Relaxed point defects in BaMg2O3 (Immm)

Each is one defect in a periodic cell, named by the atoms that it adds and removes. Nearby atoms may have rearranged, and its site needn't be the most stable one. Unless it was free, the lattice is the bulk crystal's, which may come from another functional.

One interstitial Co atom (Ba9CoMg18O27, charge +2, atomic moments summing to 2.9 μB), loosely relaxed in r2SCAN:
55
Lattice="5.3898 6.262 5.2897 -5.3898 6.262 5.2897 5.3898 -6.262 5.2897" pbc="T T T"
Mg 1.815 -2.097 2.013
Mg -1.71 2.109 2.048
Mg 1.815 2.077 2.009
O 1.815 0.007 2.311
O 0.055 2.079 3.052
Ba 1.815 1.579 5.22
O 3.705 -4.112 5.299
Ba 1.816 -2.1 5.333
O 3.703 -0.082 5.298
O -3.575 4.165 5.277
O 0.116 4.166 5.341
O 3.515 4.165 5.34
Co 1.816 4.165 5.894
Mg 3.68 -0.041 7.338
Mg 7.205 -0.009 7.299
Mg -0.049 8.371 7.338
Mg -0.151 4.165 7.404
Mg 3.782 4.165 7.404
O 7.205 -2.097 7.518
O 3.666 -2.097 7.648
O -0.026 2.081 7.573
O 3.656 2.081 7.572
O 7.205 2.061 7.6
O -0.025 6.249 7.571
O 3.656 6.249 7.571
O 1.815 4.165 7.901
O 1.816 -0.014 8.155
O 1.815 8.344 8.155
O 5.444 -0.011 8.344
O -1.845 4.165 8.326
O 5.475 4.165 8.327
O -1.814 8.341 8.343
Mg 1.815 -2.097 8.542
Mg 1.815 2.041 8.457
Mg -1.769 2.097 8.54
Mg 5.399 2.097 8.539
Mg -1.768 6.234 8.539
Mg 5.398 6.234 8.54
Mg 1.816 6.289 8.457
Mg 5.47 -2.097 8.551
Ba 0.04 0.03 10.547
Ba 3.589 0.03 10.549
Ba 7.206 0.493 10.509
O 1.815 2.075 10.505
O 1.816 6.255 10.505
Ba 0.04 8.3 10.548
Ba 3.59 8.3 10.548
O 5.316 2.148 10.588
Ba 0.031 4.165 10.604
Ba 3.601 4.165 10.607
O 5.317 6.181 10.588
Mg 5.34 6.221 12.628
O 5.355 4.165 12.938
O 3.575 6.251 13.633
Mg 3.551 4.165 13.84

One interstitial Ni atom (Ba9Mg18NiO27, charge +2, atomic moments summing to 1.9 μB), loosely relaxed in r2SCAN:
55
Lattice="5.3898 6.262 5.2897 -5.3898 6.262 5.2897 5.3898 -6.262 5.2897" pbc="T T T"
Mg 1.798 2.078 2.009
Mg -1.742 2.103 2.052
O 1.797 0.007 2.306
O 0.031 2.077 3.041
Ba 1.797 1.645 5.213
O 3.665 -4.129 5.306
Ba 5.407 -2.097 5.318
O 3.663 -0.067 5.305
O 0.119 4.166 5.339
O 3.475 4.166 5.338
Ni 1.797 4.166 6.047
Mg 3.65 -0.036 7.341
Mg 7.187 -0.01 7.299
Mg 7.186 4.165 7.312
Mg -0.055 8.365 7.341
Mg -0.194 4.166 7.413
Mg 3.788 4.165 7.413
O 7.187 -2.097 7.53
O -0.041 2.093 7.594
O 3.635 2.094 7.594
O 7.187 2.061 7.593
O -0.04 6.237 7.594
O 3.635 6.237 7.593
O 3.645 -2.097 7.652
O 1.797 4.165 7.947
O 1.798 -0.011 8.183
O 1.797 8.34 8.185
O 5.421 -0.009 8.332
O -1.874 4.165 8.344
O 5.468 4.165 8.345
O -1.827 8.339 8.332
Mg 1.797 2.032 8.48
Mg -1.798 2.092 8.55
Mg 5.392 2.092 8.55
Mg -1.797 6.238 8.549
Mg 1.798 6.298 8.481
Mg 5.45 -2.097 8.559
Mg 5.39 6.238 8.55
Ba 7.187 0.427 10.503
O 1.796 2.074 10.517
O 1.797 6.255 10.517
Ba 0.012 0.02 10.555
Ba 3.58 0.02 10.558
O 5.319 2.132 10.595
Ba 3.578 4.164 10.611
Ba 7.187 4.157 10.632
O 5.321 6.196 10.597
Ba 0.013 8.311 10.556
Ba 3.58 8.311 10.557
O 1.796 10.428 10.574
Mg 5.335 6.226 12.633
O 5.34 4.165 12.942
O 3.562 6.253 13.622
Mg 3.534 4.165 13.848
Mg 7.187 4.165 13.837

One interstitial Ni atom (Ba9Mg18NiO27, charge +4, atomic moments summing to 3.7 μB), loosely relaxed in r2SCAN:
55
Lattice="5.3898 6.262 5.2897 -5.3898 6.262 5.2897 5.3898 -6.262 5.2897" pbc="T T T"
Mg 1.804 2.076 2.015
Mg -1.727 2.084 2.057
O 1.804 0.003 2.346
O 0.038 2.062 3.054
Ba 1.804 1.564 5.212
O 3.692 -4.133 5.309
Ba 5.412 -2.112 5.326
O 3.692 -0.091 5.309
O 0.156 4.148 5.354
O 3.454 4.148 5.354
Ni 1.806 4.154 5.955
Mg 3.664 -0.048 7.346
Mg 7.194 -0.041 7.306
Mg 7.193 4.148 7.327
Mg -0.055 8.346 7.345
Mg -0.185 4.149 7.418
Mg 3.793 4.149 7.419
O 7.194 -2.114 7.533
O 7.194 2.032 7.633
O -0.026 2.082 7.582
O 3.632 2.083 7.581
O -0.024 6.214 7.58
O 3.631 6.214 7.581
O 3.65 -2.113 7.678
O 1.804 4.147 7.859
O 1.804 -0.032 8.158
O 1.804 8.33 8.161
O 5.427 -0.027 8.347
O -1.868 4.149 8.334
O 5.475 4.149 8.335
O -1.82 8.324 8.344
Mg 5.458 -2.113 8.538
Mg 1.803 2.009 8.47
Mg 5.379 2.08 8.55
Mg 1.804 6.291 8.472
Mg -1.773 2.08 8.55
Mg -1.771 6.218 8.551
Mg 5.379 6.217 8.551
Ba 7.193 0.476 10.5
O 1.804 2.051 10.509
O 1.805 6.246 10.51
Ba 0.027 0.022 10.559
Ba 3.58 0.021 10.558
O 5.304 2.128 10.598
Ba 3.586 4.149 10.615
Ba 7.194 4.15 10.64
O 5.305 6.171 10.598
Ba 0.028 8.276 10.558
Ba 3.58 8.278 10.558
O 1.803 10.412 10.593
Mg 5.333 6.214 12.635
O 5.349 4.149 12.967
O 3.57 6.234 13.637
Mg 3.54 4.148 13.828
Mg 7.194 4.148 13.845

One interstitial Ni atom (Ba9Mg18NiO27), relaxed in r2SCAN:
55
Lattice="5.3898 6.262 5.2897 -5.3898 6.262 5.2897 5.3898 -6.262 5.2897" pbc="T T T"
Mg 1.798 2.038 2.043
Mg -1.737 2.123 2.058
O 1.797 -0.044 2.404
O 0.024 2.05 3.031
O 3.706 -4.089 5.301
O 3.707 -0.104 5.301
Ba 1.797 1.598 5.301
Ba -1.776 2.103 5.301
Ba 5.37 2.102 5.3
O -0.059 4.165 5.303
Ni 1.798 4.164 5.302
O 3.655 4.164 5.304
Ba -1.777 6.228 5.303
Ba 5.37 6.23 5.301
Mg 3.653 -0.056 7.348
Mg 7.187 0.031 7.332
Mg 0.086 4.164 7.327
Mg 3.507 4.165 7.329
Mg 7.186 4.166 7.332
Mg -0.059 8.385 7.348
O 7.188 -2.096 7.444
O 0.024 2.048 7.573
O 3.57 2.049 7.572
O 0.024 6.28 7.573
O 3.57 6.28 7.573
O 3.642 -2.098 7.657
O 7.186 2.113 7.694
O 1.797 -0.044 8.199
O -1.749 4.165 8.236
O 5.343 4.165 8.236
O 1.797 8.373 8.199
O 5.414 0.018 8.321
O -1.819 8.312 8.322
Mg -1.738 2.123 8.544
Mg 5.331 2.124 8.545
O 1.796 4.164 8.453
Mg -1.738 6.207 8.545
Mg 5.332 6.206 8.544
Mg 5.476 -2.097 8.567
Mg 1.797 2.038 8.562
Mg 1.797 6.292 8.562
Ba 7.188 0.466 10.591
O 1.797 1.969 10.592
O 5.276 2.172 10.591
Ba 0.069 4.166 10.592
Ba 3.524 4.166 10.593
Ba 7.187 4.167 10.592
O 5.275 6.157 10.59
O 1.797 6.364 10.592
O 1.796 10.427 10.59
Mg 5.331 6.206 12.637
O 5.343 4.164 12.946
O 3.571 6.28 13.611
Mg 7.187 4.165 13.848
Mg 3.51 4.165 13.858

One interstitial Ni atom (Ba9Mg18NiO27, charge +1, atomic moments summing to 1 μB), loosely relaxed in r2SCAN:
55
Lattice="5.3898 6.262 5.2897 -5.3898 6.262 5.2897 5.3898 -6.262 5.2897" pbc="T T T"
Mg 1.796 2.041 2.055
Mg -1.737 2.121 2.061
O 1.798 -0.032 2.415
O 0.018 2.06 3.047
O 3.704 -4.083 5.302
O 3.701 -0.113 5.303
Ba 1.797 1.55 5.301
Ba -1.793 2.083 5.303
Ba 5.387 2.084 5.302
O 0.015 4.165 5.302
Ni 1.797 4.164 5.301
O 3.579 4.166 5.302
Ba -1.793 6.246 5.3
Ba 5.388 6.248 5.302
Mg 7.187 0.027 7.345
Mg 7.187 4.165 7.333
Mg 3.654 -0.054 7.352
Mg 0.047 4.165 7.366
Mg 3.547 4.166 7.366
Mg -0.059 8.383 7.351
O 7.187 -2.097 7.502
O 0.018 2.06 7.556
O 3.576 2.06 7.555
O 0.019 6.269 7.556
O 3.574 6.27 7.555
O 3.631 -2.098 7.653
O 7.187 2.1 7.701
O 1.797 -0.033 8.189
O -1.759 4.165 8.24
O 5.353 4.165 8.241
O 1.797 8.363 8.192
O 5.409 0.007 8.339
O -1.815 8.322 8.337
O 1.797 4.165 8.392
Mg 5.437 -2.098 8.527
Mg 1.798 2.041 8.548
Mg -1.737 2.121 8.542
Mg 5.331 2.121 8.543
Mg -1.735 6.209 8.544
Mg 5.33 6.209 8.542
Mg 1.797 6.289 8.548
Ba 7.186 0.53 10.592
O 1.798 1.984 10.591
O 5.279 2.18 10.592
Ba 0.063 4.163 10.592
Ba 3.53 4.165 10.592
Ba 7.187 4.158 10.591
O 5.283 6.149 10.591
O 1.797 6.345 10.592
O 1.797 10.428 10.592
Mg 5.33 6.209 12.64
O 5.354 4.165 12.943
O 3.575 6.269 13.628
Mg 3.548 4.164 13.817
Mg 7.187 4.165 13.852

One interstitial Ni atom (Ba9Mg18NiO27, charge +3, atomic moments summing to 0.9 μB), relaxed in r2SCAN:
55
Lattice="5.3898 6.262 5.2897 -5.3898 6.262 5.2897 5.3898 -6.262 5.2897" pbc="T T T"
Mg 1.843 -2.03 2.044
Mg 1.711 2.076 2.065
O 1.791 0.038 2.341
O -0.09 2.076 2.993
O 3.59 0.257 5.282
Ba 1.165 2.077 5.281
Ni 3.588 2.077 5.283
O 3.591 3.897 5.283
O -3.499 4.257 5.283
O -0.104 4.257 5.282
O 3.587 2.076 7.226
Mg 7.232 -0.081 7.334
Mg 3.588 0.003 7.298
Mg 3.588 4.149 7.299
Mg -0.055 4.232 7.333
Mg 3.587 8.338 7.269
Mg 0.077 8.338 7.354
O 3.589 -2.042 7.483
O 3.589 6.194 7.483
O 7.181 -2.148 7.63
O -0.088 2.076 7.57
O 7.266 2.076 7.57
O -0.003 6.3 7.629
O 1.791 0.038 8.226
O 5.385 0.038 8.223
O 1.791 4.114 8.225
O 5.386 4.113 8.224
O 1.875 8.338 8.285
O -1.8 4.221 8.372
Mg 1.842 -2.03 8.522
Mg 5.335 -2.03 8.521
Mg 1.711 2.076 8.5
Mg 5.468 2.075 8.5
Mg 1.842 6.182 8.521
Mg 5.335 6.182 8.521
Mg -1.801 6.266 8.555
O -1.799 8.339 8.63
Ba 0.005 0.011 10.571
Ba 3.59 0.038 10.573
Ba 7.172 0.011 10.572
O 1.746 2.076 10.573
O 5.431 2.077 10.571
O 8.98 2.075 10.572
Ba 0.003 4.139 10.573
Ba 3.59 4.112 10.574
Ba 7.175 4.14 10.573
O 1.892 6.155 10.572
O 5.286 6.157 10.572
Ba 0.624 8.339 10.573
Ba 3.587 8.339 10.572
Mg 5.336 6.183 12.623
O 5.386 4.115 12.919
O 3.589 6.194 13.661
Mg 3.589 4.149 13.845
Mg 3.589 8.338 13.875
